Relaxed structures from a DFT study of the fcc Cu(111) / CrB-type HfAl(001) junction

They can include metastable forms and reference structures, such as a clean host or a free molecule. Learned potentials proposed many of the starting structures, and made any amorphous part.

The stack (Al30Cu95Hf30), relaxed in r2SCAN under constraints:
155
Lattice="6.5946 0 0 1.5292 15.9773 0 0 0 33" pbc="T T F"
Cu 2.97 0.694 6.5
Cu 0.621 1.535 6.5
Cu 4.866 2.376 6.5
Cu 2.517 3.217 6.5
Cu 6.762 4.058 6.5
Cu 4.413 4.899 6.5
Cu 2.064 5.74 6.5
Cu 6.31 6.58 6.5
Cu 3.961 7.421 6.5
Cu 1.611 8.262 6.5
Cu 5.857 9.103 6.5
Cu 3.508 9.944 6.5
Cu 1.159 10.785 6.5
Cu 5.404 11.626 6.5
Cu 3.055 12.467 6.5
Cu 7.301 13.308 6.5
Cu 4.952 14.149 6.5
Cu 2.602 14.99 6.5
Cu 6.848 15.83 6.5
Cu 1.527 0.387 8.563
Cu 5.772 1.228 8.563
Cu 3.423 2.069 8.563
Cu 1.074 2.91 8.563
Cu 5.319 3.751 8.563
Cu 2.97 4.592 8.563
Cu 0.621 5.433 8.563
Cu 4.867 6.273 8.563
Cu 2.518 7.114 8.563
Cu 6.763 7.955 8.563
Cu 4.414 8.796 8.563
Cu 2.065 9.637 8.563
Cu 6.31 10.478 8.563
Cu 3.961 11.319 8.563
Cu 1.612 12.16 8.563
Cu 5.858 13.001 8.563
Cu 3.509 13.842 8.563
Cu 7.754 14.683 8.563
Cu 5.405 15.523 8.563
Cu 0.109 0.091 10.628
Cu 4.345 0.911 10.62
Cu 2 1.765 10.647
Cu 6.241 2.599 10.625
Cu 3.866 3.434 10.606
Cu 5.782 5.114 10.639
Cu 3.403 5.939 10.609
Cu 1.072 6.816 10.65
Cu 5.306 7.626 10.591
Cu 2.941 8.492 10.58
Cu 7.209 9.336 10.619
Cu 4.851 10.168 10.593
Cu 2.504 11.028 10.605
Cu 6.77 11.872 10.607
Cu 4.415 12.702 10.604
Cu 2.072 13.545 10.614
Cu 6.321 14.381 10.608
Cu 3.968 15.219 10.614
Cu 1.524 4.277 10.651
Cu 4.779 2.305 12.64
Cu 3.774 7.355 12.577
Cu 5.724 8.974 12.61
Cu 3.365 9.862 12.614
Cu 5.328 11.537 12.609
Cu 2.933 0.57 12.696
Cu 0.61 1.457 12.724
Cu 6.674 3.923 12.747
Cu 4.309 4.792 12.653
Cu 1.931 5.663 12.737
Cu 6.21 6.519 12.694
Cu 1.057 10.739 12.679
Cu 2.977 12.392 12.672
Cu 7.249 13.249 12.695
Cu 4.919 14.062 12.664
Cu 2.561 14.887 12.693
Cu 6.831 15.744 12.67
Cu 2.43 3.152 12.766
Cu 1.456 8.229 12.755
Cu 4.637 6.29 14.537
Cu 5.734 1.237 14.64
Cu 4.216 8.712 14.609
Cu 6.183 10.236 14.618
Cu 3.95 11.191 14.633
Cu 3.363 1.894 14.734
Cu 5.861 12.768 14.728
Cu 3.609 13.687 14.729
Cu 1.5 0.186 14.815
Cu 5.079 3.681 14.807
Cu 2.793 4.648 14.836
Cu 6.912 5.281 14.784
Cu 2.277 7.114 14.83
Cu 1.928 9.682 14.791
Cu 7.768 14.583 14.83
Cu 5.49 15.392 14.776
Cu 1.615 12.133 14.856
Cu 1.101 2.735 15.11
Cu 6.475 7.752 15.404
Al 3.212 3.324 16.844
Al 6.276 14.025 16.843
Al 6.247 3.412 16.949
Al 1.638 8.628 16.926
Al 4.653 8.718 16.945
Al 2.684 14.056 16.894
Hf 3.026 0.488 17.089
Hf 6.323 0.558 17.077
Hf 1.447 5.779 17.107
Hf 4.706 5.848 17.061
Hf 6.407 11.142 17.051
Hf 3.034 11.187 17.087
Hf 1.424 2.401 19.077
Al 3.1 4.819 19.138
Al 6.348 4.851 19.148
Hf 6.369 7.709 19.064
Al 1.401 10.144 19.137
Al 4.724 10.189 19.128
Hf 1.303 13.002 19.146
Hf 4.614 13.061 19.063
Al 2.917 15.505 19.135
Al 6.246 15.48 19.129
Hf 4.7 2.356 19.165
Hf 3.077 7.676 19.18
Hf 3.082 0.485 21.265
Hf 6.375 0.484 21.277
Al 3.05 3.324 21.266
Al 6.387 3.326 21.26
Hf 1.419 5.812 21.268
Hf 4.714 5.811 21.283
Al 1.374 8.65 21.262
Al 4.731 8.659 21.257
Hf 3.036 11.129 21.26
Hf 6.332 11.146 21.28
Al 2.988 13.976 21.252
Al 6.253 13.979 21.257
Hf 1.428 2.35 23.393
Hf 4.725 2.35 23.393
Al 3.066 4.822 23.393
Al 6.363 4.822 23.393
Hf 3.036 7.676 23.393
Hf 6.334 7.676 23.393
Al 1.378 10.148 23.393
Al 4.675 10.148 23.393
Hf 1.348 13.002 23.393
Hf 4.645 13.002 23.393
Al 2.987 15.474 23.393
Al 6.284 15.474 23.393
Hf 3.103 0.456 25.522
Hf 6.4 0.456 25.522
Al 3.073 3.31 25.522
Al 6.37 3.31 25.522
Hf 1.414 5.782 25.522
Hf 4.712 5.782 25.522
Al 1.384 8.635 25.522
Al 4.682 8.635 25.522
Hf 3.023 11.107 25.522
Hf 6.32 11.107 25.522
Al 2.993 13.961 25.522
Al 6.291 13.961 25.522

The stack (Al30Cu95Hf30), relaxed in r2SCAN under constraints:
155
Lattice="6.5946 0 0 1.5292 15.9773 0 0 0 33" pbc="T T F"
Cu 2.97 0.694 6.5
Cu 0.621 1.535 6.5
Cu 4.866 2.376 6.5
Cu 2.517 3.217 6.5
Cu 6.762 4.058 6.5
Cu 4.413 4.899 6.5
Cu 2.064 5.74 6.5
Cu 6.31 6.58 6.5
Cu 3.961 7.421 6.5
Cu 1.611 8.262 6.5
Cu 5.857 9.103 6.5
Cu 3.508 9.944 6.5
Cu 1.159 10.785 6.5
Cu 5.404 11.626 6.5
Cu 3.055 12.467 6.5
Cu 7.301 13.308 6.5
Cu 4.952 14.149 6.5
Cu 2.602 14.99 6.5
Cu 6.848 15.83 6.5
Cu 1.527 0.387 8.563
Cu 5.772 1.228 8.563
Cu 3.423 2.069 8.563
Cu 1.074 2.91 8.563
Cu 5.319 3.751 8.563
Cu 2.97 4.592 8.563
Cu 0.621 5.433 8.563
Cu 4.867 6.273 8.563
Cu 2.518 7.114 8.563
Cu 6.763 7.955 8.563
Cu 4.414 8.796 8.563
Cu 2.065 9.637 8.563
Cu 6.31 10.478 8.563
Cu 3.961 11.319 8.563
Cu 1.612 12.16 8.563
Cu 5.858 13.001 8.563
Cu 3.509 13.842 8.563
Cu 7.754 14.683 8.563
Cu 5.405 15.523 8.563
Cu 0.109 0.083 10.643
Cu 4.353 0.919 10.625
Cu 1.981 1.754 10.612
Cu 6.231 2.593 10.645
Cu 3.895 3.432 10.64
Cu 1.519 4.257 10.616
Cu 3.415 5.944 10.599
Cu 1.046 6.803 10.585
Cu 5.312 7.653 10.631
Cu 2.958 8.481 10.6
Cu 7.198 9.335 10.606
Cu 4.875 10.19 10.617
Cu 2.517 11.016 10.594
Cu 6.765 11.864 10.607
Cu 4.431 12.701 10.606
Cu 2.074 13.538 10.606
Cu 6.338 14.392 10.62
Cu 3.984 15.212 10.617
Cu 5.777 5.131 10.65
Cu 2.914 0.62 12.65
Cu 1.893 5.671 12.595
Cu 3.823 7.281 12.638
Cu 1.463 8.167 12.617
Cu 3.421 9.862 12.609
Cu 1.056 10.713 12.635
Cu 3.027 12.378 12.638
Cu 4.804 2.241 12.746
Cu 2.446 3.112 12.669
Cu 6.655 3.964 12.728
Cu 4.338 4.828 12.699
Cu 5.738 9.057 12.706
Cu 5.345 11.573 12.722
Cu 7.259 13.218 12.67
Cu 4.944 14.071 12.664
Cu 2.584 14.866 12.685
Cu 6.854 15.75 12.725
Cu 0.564 1.462 12.755
Cu 6.157 6.544 12.762
Cu 2.79 4.63 14.56
Cu 4.201 8.565 14.641
Cu 1.988 9.544 14.576
Cu 1.522 0.191 14.727
Cu 2.267 7.046 14.674
Cu 1.7 12.02 14.65
Cu 5.412 15.508 14.67
Cu 3.251 1.981 14.822
Cu 0.973 2.939 14.826
Cu 5.073 3.59 14.797
Cu 7.003 5.392 14.795
Cu 6.568 8.021 14.812
Cu 3.941 11.076 14.763
Cu 5.916 12.93 14.825
Cu 3.63 13.664 14.756
Cu 7.8 14.479 14.81
Cu 6.302 10.485 14.916
Cu 5.854 1.051 15.039
Cu 4.666 6.089 15.362
Al 1.435 1.6 16.838
Al 4.484 1.679 16.942
Al 6.515 6.876 16.912
Al 4.558 12.281 16.85
Al 7.547 12.31 16.882
Al 2.937 6.978 16.966
Hf 6.284 4.045 17.103
Hf 2.959 4.115 17.066
Hf 1.307 9.433 17.077
Hf 4.692 9.386 17.056
Hf 2.826 14.734 17.086
Hf 6.129 14.803 17.084
Hf 6.274 0.665 19.075
Al 1.348 3.086 19.135
Al 4.603 3.116 19.146
Hf 4.638 5.973 19.074
Al 6.275 8.403 19.136
Al 2.992 8.454 19.13
Hf 2.882 11.322 19.055
Hf 6.171 11.259 19.14
Al 4.512 13.743 19.124
Al 7.783 13.766 19.13
Hf 2.955 0.623 19.157
Hf 1.338 5.939 19.182
Al 1.253 12.24 21.246
Al 4.519 12.241 21.25
Al 1.309 1.588 21.26
Al 4.643 1.589 21.255
Hf 2.971 4.074 21.278
Hf 6.271 4.076 21.265
Al 2.993 6.923 21.255
Al 6.234 6.915 21.262
Hf 1.301 9.394 21.259
Hf 4.598 9.409 21.275
Hf 2.875 14.726 21.26
Hf 6.168 14.725 21.27
Hf 2.986 0.616 23.386
Hf 6.283 0.616 23.386
Al 1.327 3.088 23.386
Al 4.624 3.088 23.386
Hf 1.297 5.941 23.386
Hf 4.594 5.941 23.386
Al 2.936 8.413 23.386
Al 6.233 8.413 23.386
Hf 2.906 11.267 23.386
Hf 6.203 11.267 23.386
Al 4.545 13.739 23.386
Al 7.842 13.739 23.386
Al 1.334 1.575 25.516
Al 4.631 1.575 25.516
Hf 2.972 4.047 25.516
Hf 6.269 4.047 25.516
Al 2.942 6.901 25.516
Al 6.24 6.901 25.516
Hf 1.284 9.373 25.516
Hf 4.581 9.373 25.516
Al 1.254 12.227 25.516
Al 4.551 12.227 25.516
Hf 2.893 14.699 25.516
Hf 6.19 14.699 25.516

The stack (Al30Cu95Hf30), relaxed in r2SCAN under constraints:
155
Lattice="6.5946 0 0 1.5292 15.9773 0 0 0 33" pbc="T T F"
Cu 2.97 0.694 6.5
Cu 0.621 1.535 6.5
Cu 4.866 2.376 6.5
Cu 2.517 3.217 6.5
Cu 6.762 4.058 6.5
Cu 4.413 4.899 6.5
Cu 2.064 5.74 6.5
Cu 6.31 6.58 6.5
Cu 3.961 7.421 6.5
Cu 1.611 8.262 6.5
Cu 5.857 9.103 6.5
Cu 3.508 9.944 6.5
Cu 1.159 10.785 6.5
Cu 5.404 11.626 6.5
Cu 3.055 12.467 6.5
Cu 7.301 13.308 6.5
Cu 4.952 14.149 6.5
Cu 2.602 14.99 6.5
Cu 6.848 15.83 6.5
Cu 1.527 0.387 8.563
Cu 5.772 1.228 8.563
Cu 3.423 2.069 8.563
Cu 1.074 2.91 8.563
Cu 5.319 3.751 8.563
Cu 2.97 4.592 8.563
Cu 0.621 5.433 8.563
Cu 4.867 6.273 8.563
Cu 2.518 7.114 8.563
Cu 6.763 7.955 8.563
Cu 4.414 8.796 8.563
Cu 2.065 9.637 8.563
Cu 6.31 10.478 8.563
Cu 3.961 11.319 8.563
Cu 1.612 12.16 8.563
Cu 5.858 13.001 8.563
Cu 3.509 13.842 8.563
Cu 7.754 14.683 8.563
Cu 5.405 15.523 8.563
Cu 0.066 0.087 10.606
Cu 4.336 0.939 10.614
Cu 1.979 1.766 10.596
Cu 6.228 2.613 10.609
Cu 3.891 3.45 10.607
Cu 1.536 4.287 10.608
Cu 5.8 5.14 10.622
Cu 3.444 5.96 10.618
Cu 1.099 6.81 10.644
Cu 5.342 7.644 10.625
Cu 2.969 8.48 10.611
Cu 7.22 9.32 10.647
Cu 4.884 10.158 10.64
Cu 2.507 10.983 10.615
Cu 4.404 12.67 10.597
Cu 2.036 13.531 10.584
Cu 6.303 14.379 10.628
Cu 3.948 15.208 10.598
Cu 6.767 11.858 10.65
Cu 2.885 0.61 12.607
Cu 0.524 1.461 12.645
Cu 2.489 3.127 12.644
Cu 3.898 7.346 12.648
Cu 2.88 12.398 12.591
Cu 4.814 14.009 12.629
Cu 2.455 14.896 12.617
Cu 4.81 2.32 12.714
Cu 6.722 3.963 12.676
Cu 4.404 4.817 12.666
Cu 2.042 5.613 12.688
Cu 6.313 6.499 12.725
Cu 5.789 8.966 12.747
Cu 3.429 9.837 12.666
Cu 1.046 10.694 12.731
Cu 5.323 11.556 12.699
Cu 6.733 15.783 12.699
Cu 1.549 8.189 12.758
Cu 7.147 13.27 12.761
Cu 1.468 0.284 14.589
Cu 3.769 11.35 14.555
Cu 5.214 15.288 14.631
Cu 1.168 2.764 14.67
Cu 4.864 6.261 14.663
Cu 2.5 6.92 14.729
Cu 3.273 13.769 14.658
Cu 3.411 1.826 14.752
Cu 5.368 3.669 14.826
Cu 3.085 4.422 14.761
Cu 0.65 5.227 14.812
Cu 4.225 8.71 14.819
Cu 1.946 9.671 14.829
Cu 6.05 10.317 14.794
Cu 1.394 12.128 14.804
Cu 7.572 14.739 14.808
Cu 5.768 1.222 14.9
Cu 6.832 7.777 15.054
Cu 5.637 12.81 15.37
Al 3.977 3.041 16.849
Al 2.397 8.332 16.839
Al 0.368 3.068 16.884
Al 5.442 8.412 16.944
Al 7.462 13.614 16.917
Al 3.887 13.713 16.963
Hf 4.112 0.149 17.054
Hf 0.728 0.193 17.08
Hf 2.246 5.49 17.087
Hf 5.548 5.559 17.082
Hf 3.914 10.849 17.066
Hf 7.241 10.78 17.104
Hf 5.591 2.018 19.142
Hf 2.303 2.081 19.056
Al 0.608 4.524 19.131
Al 3.933 4.502 19.125
Hf 7.227 7.399 19.076
Al 2.302 9.82 19.135
Al 5.557 9.851 19.146
Hf 5.588 12.707 19.073
Al 7.222 15.14 19.136
Al 3.944 15.19 19.129
Hf 3.908 7.358 19.159
Hf 2.291 12.675 19.182
Al 0.675 2.998 21.247
Hf 0.723 0.152 21.258
Hf 4.02 0.168 21.276
Al 3.939 3 21.251
Hf 2.296 5.484 21.26
Hf 5.59 5.483 21.27
Al 2.261 8.324 21.261
Al 5.596 8.325 21.256
Hf 3.924 10.81 21.278
Hf 7.224 10.812 21.265
Al 3.945 13.659 21.255
Al 7.185 13.65 21.261
Hf 2.328 2.026 23.387
Hf 5.625 2.026 23.387
Al 0.669 4.498 23.387
Al 3.966 4.498 23.387
Hf 3.937 7.352 23.387
Hf 7.234 7.352 23.387
Al 2.278 9.823 23.387
Al 5.575 9.823 23.387
Hf 2.248 12.677 23.387
Hf 5.546 12.677 23.387
Al 3.887 15.149 23.387
Al 7.184 15.149 23.387
Hf 0.706 0.131 25.516
Hf 4.003 0.131 25.516
Al 0.676 2.985 25.516
Al 3.973 2.985 25.516
Hf 2.315 5.457 25.516
Hf 5.612 5.457 25.516
Al 2.285 8.311 25.516
Al 5.582 8.311 25.516
Hf 3.923 10.783 25.516
Hf 7.221 10.783 25.516
Al 3.894 13.637 25.516
Al 7.191 13.637 25.516

The stack (Al30Cu94Hf30), relaxed in r2SCAN under constraints:
154
Lattice="6.5946 0 0 1.5292 15.9773 0 0 0 33" pbc="T T F"
Cu 2.97 0.694 6.5
Cu 0.621 1.535 6.5
Cu 4.866 2.376 6.5
Cu 2.517 3.217 6.5
Cu 6.762 4.058 6.5
Cu 4.413 4.899 6.5
Cu 2.064 5.74 6.5
Cu 6.31 6.58 6.5
Cu 3.961 7.421 6.5
Cu 1.611 8.262 6.5
Cu 5.857 9.103 6.5
Cu 3.508 9.944 6.5
Cu 1.159 10.785 6.5
Cu 5.404 11.626 6.5
Cu 3.055 12.467 6.5
Cu 7.301 13.308 6.5
Cu 4.952 14.149 6.5
Cu 2.602 14.99 6.5
Cu 6.848 15.83 6.5
Cu 1.527 0.387 8.563
Cu 5.772 1.228 8.563
Cu 3.423 2.069 8.563
Cu 1.074 2.91 8.563
Cu 5.319 3.751 8.563
Cu 2.97 4.592 8.563
Cu 0.621 5.433 8.563
Cu 4.867 6.273 8.563
Cu 2.518 7.114 8.563
Cu 6.763 7.955 8.563
Cu 4.414 8.796 8.563
Cu 2.065 9.637 8.563
Cu 6.31 10.478 8.563
Cu 3.961 11.319 8.563
Cu 1.612 12.16 8.563
Cu 5.858 13.001 8.563
Cu 3.509 13.842 8.563
Cu 7.754 14.683 8.563
Cu 5.405 15.523 8.563
Cu 0.057 0.088 10.641
Cu 4.311 0.907 10.619
Cu 1.961 1.745 10.601
Cu 6.225 2.6 10.605
Cu 3.879 3.439 10.598
Cu 1.533 4.287 10.601
Cu 5.796 5.131 10.603
Cu 3.444 5.96 10.614
Cu 1.104 6.808 10.62
Cu 5.339 7.642 10.596
Cu 2.984 8.485 10.614
Cu 7.25 9.334 10.629
Cu 4.885 10.157 10.613
Cu 2.536 11.016 10.638
Cu 6.777 11.85 10.621
Cu 4.404 12.7 10.607
Cu 2.043 13.53 10.627
Cu 3.932 15.187 10.614
Cu 6.303 14.377 10.66
Cu 2.806 0.541 12.626
Cu 4.785 2.274 12.647
Cu 2.449 3.107 12.615
Cu 4.403 4.797 12.642
Cu 5.833 8.98 12.644
Cu 5.296 11.565 12.61
Cu 0.492 1.478 12.723
Cu 6.71 3.97 12.652
Cu 2.05 5.617 12.681
Cu 6.29 6.502 12.662
Cu 3.931 7.331 12.659
Cu 1.582 8.15 12.716
Cu 3.456 9.834 12.677
Cu 1.134 10.711 12.718
Cu 2.941 12.441 12.712
Cu 4.844 14.077 12.721
Cu 2.417 14.921 12.689
Cu 7.18 13.191 12.75
Cu 6.688 15.775 12.766
Cu 3.332 1.798 14.56
Cu 6.186 10.434 14.568
Cu 1.144 2.911 14.726
Cu 5.376 3.508 14.746
Cu 3.122 4.374 14.707
Cu 0.632 5.334 14.722
Cu 4.898 6.141 14.704
Cu 4.404 8.733 14.741
Cu 3.817 11.242 14.67
Cu 3.328 13.987 14.728
Cu 1.364 0.398 14.768
Cu 2.594 6.897 14.759
Cu 6.75 7.827 14.843
Cu 1.982 9.469 14.831
Cu 5.588 12.871 14.801
Cu 7.399 14.542 14.79
Cu 5.592 1.04 14.993
Cu 1.547 12.018 15.059
Hf 5.181 15.489 16.454
Al 6.807 2.301 16.832
Al 3.816 2.424 16.769
Al 5.197 7.67 16.826
Al 3.733 12.891 16.774
Al 1.756 7.73 16.861
Al 6.805 13.04 16.875
Hf 1.968 4.847 17.022
Hf 6.834 10.167 17.036
Hf 5.302 4.87 17.065
Hf 3.532 10.093 17.053
Hf 1.932 15.376 17.05
Hf 2.007 1.36 18.967
Hf 3.559 6.703 19.034
Hf 1.924 12.098 18.988
Al 3.775 14.509 18.961
Al 6.657 14.531 18.987
Hf 5.284 1.369 19.05
Al 3.603 3.823 19.051
Al 6.954 3.807 19.062
Hf 6.866 6.677 19.084
Al 5.217 9.123 19.078
Al 1.883 9.189 19.09
Hf 5.202 11.942 19.096
Hf 1.903 15.431 21.075
Al 0.361 2.299 21.165
Al 3.609 2.317 21.164
Hf 1.974 4.81 21.195
Hf 5.265 4.783 21.171
Al 5.213 7.635 21.19
Al 1.936 7.655 21.183
Hf 3.577 10.143 21.19
Hf 6.851 10.143 21.205
Al 3.547 12.992 21.157
Al 6.865 12.989 21.156
Hf 5.193 15.479 21.243
Hf 1.982 1.347 23.301
Hf 5.28 1.347 23.301
Al 3.621 3.819 23.301
Al 6.918 3.819 23.301
Hf 3.591 6.673 23.301
Hf 6.888 6.673 23.301
Al 1.932 9.145 23.301
Al 5.23 9.145 23.301
Hf 1.903 11.999 23.301
Hf 5.2 11.999 23.301
Al 3.541 14.471 23.301
Al 6.839 14.471 23.301
Al 0.33 2.307 25.431
Al 3.628 2.307 25.431
Hf 1.969 4.779 25.431
Hf 5.266 4.779 25.431
Al 1.939 7.633 25.431
Al 5.236 7.633 25.431
Hf 3.578 10.105 25.431
Hf 6.875 10.105 25.431
Al 3.548 12.958 25.431
Al 6.845 12.958 25.431
Hf 1.889 15.43 25.431
Hf 5.187 15.43 25.431

The stack (Al30Cu93Hf30), relaxed in r2SCAN under constraints:
153
Lattice="6.5946 0 0 1.5292 15.9773 0 0 0 33" pbc="T T F"
Cu 2.97 0.694 6.5
Cu 0.621 1.535 6.5
Cu 4.866 2.376 6.5
Cu 2.517 3.217 6.5
Cu 6.762 4.058 6.5
Cu 4.413 4.899 6.5
Cu 2.064 5.74 6.5
Cu 6.31 6.58 6.5
Cu 3.961 7.421 6.5
Cu 1.611 8.262 6.5
Cu 5.857 9.103 6.5
Cu 3.508 9.944 6.5
Cu 1.159 10.785 6.5
Cu 5.404 11.626 6.5
Cu 3.055 12.467 6.5
Cu 7.301 13.308 6.5
Cu 4.952 14.149 6.5
Cu 2.602 14.99 6.5
Cu 6.848 15.83 6.5
Cu 1.527 0.387 8.563
Cu 5.772 1.228 8.563
Cu 3.423 2.069 8.563
Cu 1.074 2.91 8.563
Cu 5.319 3.751 8.563
Cu 2.97 4.592 8.563
Cu 0.621 5.433 8.563
Cu 4.867 6.273 8.563
Cu 2.518 7.114 8.563
Cu 6.763 7.955 8.563
Cu 4.414 8.796 8.563
Cu 2.065 9.637 8.563
Cu 6.31 10.478 8.563
Cu 3.961 11.319 8.563
Cu 1.612 12.16 8.563
Cu 5.858 13.001 8.563
Cu 3.509 13.842 8.563
Cu 7.754 14.683 8.563
Cu 5.405 15.523 8.563
Cu 0.063 0.087 10.628
Cu 4.316 0.903 10.599
Cu 1.972 1.75 10.597
Cu 6.238 2.603 10.582
Cu 3.885 3.443 10.584
Cu 1.552 4.302 10.599
Cu 5.799 5.127 10.594
Cu 3.455 5.972 10.628
Cu 1.111 6.808 10.611
Cu 5.34 7.662 10.607
Cu 2.982 8.486 10.615
Cu 4.874 10.16 10.636
Cu 2.515 11.012 10.643
Cu 6.763 11.837 10.639
Cu 4.41 12.676 10.634
Cu 2.045 13.52 10.62
Cu 6.305 14.369 10.646
Cu 3.936 15.178 10.606
Cu 7.241 9.337 10.655
Cu 2.83 0.543 12.606
Cu 4.823 2.278 12.595
Cu 2.478 3.116 12.616
Cu 6.745 3.958 12.616
Cu 4.407 4.777 12.643
Cu 6.278 6.504 12.611
Cu 0.523 1.474 12.698
Cu 2.077 5.642 12.709
Cu 3.925 7.365 12.691
Cu 1.569 8.139 12.714
Cu 5.832 9.031 12.718
Cu 3.412 9.847 12.675
Cu 5.31 11.506 12.708
Cu 2.938 12.42 12.713
Cu 7.173 13.18 12.726
Cu 4.846 14.063 12.708
Cu 2.418 14.921 12.665
Cu 6.689 15.771 12.728
Cu 1.074 10.712 12.792
Cu 3.471 1.803 14.519
Cu 0.599 5.318 14.627
Cu 4.868 6.128 14.644
Cu 1.476 0.399 14.733
Cu 1.187 2.859 14.736
Cu 5.421 3.511 14.702
Cu 4.401 8.849 14.727
Cu 3.801 11.23 14.698
Cu 3.32 13.989 14.679
Cu 7.372 14.533 14.744
Cu 3.098 4.372 14.769
Cu 6.684 7.78 14.767
Cu 1.904 9.461 14.779
Cu 5.569 12.839 14.78
Cu 5.703 1.027 14.874
Cu 2.592 6.914 14.899
Cu 1.496 12.029 14.97
Hf 6.329 10.275 16.386
Hf 5.14 15.521 16.393
Al 3.06 2.443 16.739
Al 4.982 7.66 16.728
Al 3.566 12.901 16.723
Al 6.63 2.379 16.799
Al 1.41 7.841 16.825
Al 6.79 13.082 16.812
Hf 4.923 4.848 16.993
Hf 1.615 4.947 17.004
Hf 3.234 10.099 17.045
Hf 1.797 15.483 16.995
Hf 4.963 1.42 18.918
Hf 3.254 6.845 18.926
Al 5.106 9.198 18.925
Al 1.341 9.343 18.938
Al 3.609 14.563 18.893
Al 6.479 14.569 18.915
Hf 1.686 1.42 19.037
Al 6.59 3.848 19.016
Al 3.29 3.905 19.01
Hf 6.557 6.67 19.049
Hf 5.012 11.978 18.986
Hf 1.741 12.18 18.974
Hf 3.29 10.187 21.011
Hf 1.66 15.474 21.007
Al 3.365 2.395 21.107
Al 6.598 2.355 21.116
Hf 1.661 4.873 21.119
Hf 4.972 4.876 21.129
Al 1.643 7.741 21.091
Al 4.918 7.723 21.104
Al 3.353 13.05 21.09
Al 6.604 13.055 21.086
Hf 6.566 10.23 21.205
Hf 4.953 15.556 21.179
Hf 1.706 1.417 23.234
Hf 5.004 1.417 23.234
Al 3.345 3.888 23.234
Al 6.642 3.888 23.234
Hf 3.315 6.742 23.234
Hf 6.612 6.742 23.234
Al 1.657 9.214 23.234
Al 4.954 9.214 23.234
Hf 1.627 12.068 23.234
Hf 4.924 12.068 23.234
Al 3.265 14.54 23.234
Al 6.563 14.54 23.234
Al 3.352 2.376 25.363
Al 6.649 2.376 25.363
Hf 1.693 4.848 25.363
Hf 4.99 4.848 25.363
Al 1.663 7.702 25.363
Al 4.96 7.702 25.363
Hf 3.302 10.174 25.363
Hf 6.599 10.174 25.363
Al 3.272 13.028 25.363
Al 6.569 13.028 25.363
Hf 1.613 15.499 25.363
Hf 4.911 15.499 25.363
